Relaxed surfaces of PBeNO2 (Cc)

Miller indices refer to the conventional cell with roughly a = 8.4 Å, b = 5.2 Å, c = 4.6 Å, beta = 90.5°. A slab's termination, or an adsorbate's site, needn't be the most stable one. Unless it was free, the lattice is the bulk crystal's, which may come from another functional.

A (110) slab (12 Be, 12 N, 24 O and 12 P atoms), relaxed in r2SCAN with the first 22 atoms held:
60
Lattice="6.6825 0 0 0.6032 6.8761 0 0 0 26.9227" pbc="T T F"
O 5.383 0.52 11.248
O 2.343 3.958 11.248
Be 6.628 1.359 11.711
Be 3.588 4.797 11.711
O 1.325 0.412 11.82
O 4.968 3.85 11.82
N 6.271 2.115 13.203
N 3.232 5.553 13.203
P 1.889 0.118 13.262
P 5.532 3.556 13.262
O 2.77 1.273 13.668
O 6.413 4.711 13.668
N 4.266 3.405 14.278
N 1.226 6.843 14.278
P 6.446 1.301 14.605
P 3.406 4.739 14.605
Be 3.727 1.857 14.768
Be 0.688 5.295 14.768
O 5.017 0.83 15.076
O 1.977 4.269 15.076
O 0.343 2.19 15.675
O 3.986 5.628 15.675
O 3.458 2.382 7.444
O 3.989 5.07 7.363
O 6.772 5.56 7.44
Be 5.209 5.882 7.6
Be 3.096 3.921 7.658
N 4.524 0.339 8.748
P 3.904 1.847 8.795
N 1.685 3.971 8.751
P 0.793 5.356 8.778
O 1.66 6.527 9.212
O 4.855 2.872 9.376
N 2.62 1.735 9.835
N 6.264 5.154 9.903
P 1.788 3.087 10.134
P 5.389 6.485 10.193
Be 2.061 0.193 10.28
Be 5.768 3.606 10.358
O 0.372 2.616 10.651
O 3.956 6.036 10.689
Be 1.607 3.026 16.068
Be 5.211 6.477 16.135
O 6.573 5.486 16.245
O 2.968 2.08 16.267
N 1.215 3.775 17.618
N 4.279 0.341 17.658
P 3.521 1.737 17.693
P 7.089 5.205 17.689
O 1.283 6.363 18.085
O 4.26 2.944 18.217
N 2.177 1.542 18.669
N 5.859 5.03 18.709
P 1.241 2.814 18.913
Be 2.469 6.776 18.897
Be 5.426 3.484 18.982
P 5.001 6.394 19.148
O 3.562 5.878 19.431
O 6.574 2.556 19.551
O 5.01 0.327 20.204

A (111) slab (8 Be, 8 N, 16 O and 8 P atoms), relaxed in r2SCAN with the first 17 atoms held:
40
Lattice="5.009 0 0 -2.1917 6.3129 0 0 0 25.6804" pbc="T T F"
O 3.141 1.365 10.839
Be 1.146 4.165 10.83
O -0.335 4.664 10.989
O 2.28 5.362 11.142
P 1.708 1.482 11.294
O 1.499 2.922 11.9
P -1.368 5.238 11.927
N 1.256 0.415 12.427
N 3.351 4.354 13.254
Be 1.898 3.472 13.435
Be 0.997 0.895 14.047
O 0.8 4.409 14.056
O -0.484 1.395 14.206
O 2.131 2.093 14.359
P -0.633 4.525 14.51
P 3.492 1.968 15.144
O -0.842 5.966 15.117
N 0.682 4.661 6.822
Be -0.612 3.938 7.268
O 3.151 4.671 7.593
O 1.941 1.63 7.747
O -0.463 2.334 7.937
Be 3.386 1.232 7.977
P 1.686 4.779 7.974
P 0.935 2.237 8.717
O 1.6 6.227 8.725
N 1.393 3.69 9.235
N 0.679 1.311 10.041
Be 4.249 0.406 10.222
N -1.098 3.467 15.658
N 3.226 1.07 16.471
Be 1.746 0.265 16.594
O 0.673 1.124 17.256
Be -1.277 3.826 17.32
O 2.131 4.161 17.565
O -0.223 5.13 17.588
P 4.263 1.298 17.751
P 1.207 5.159 18.165
O -0.896 2.693 18.329
N 3.844 0.158 18.834
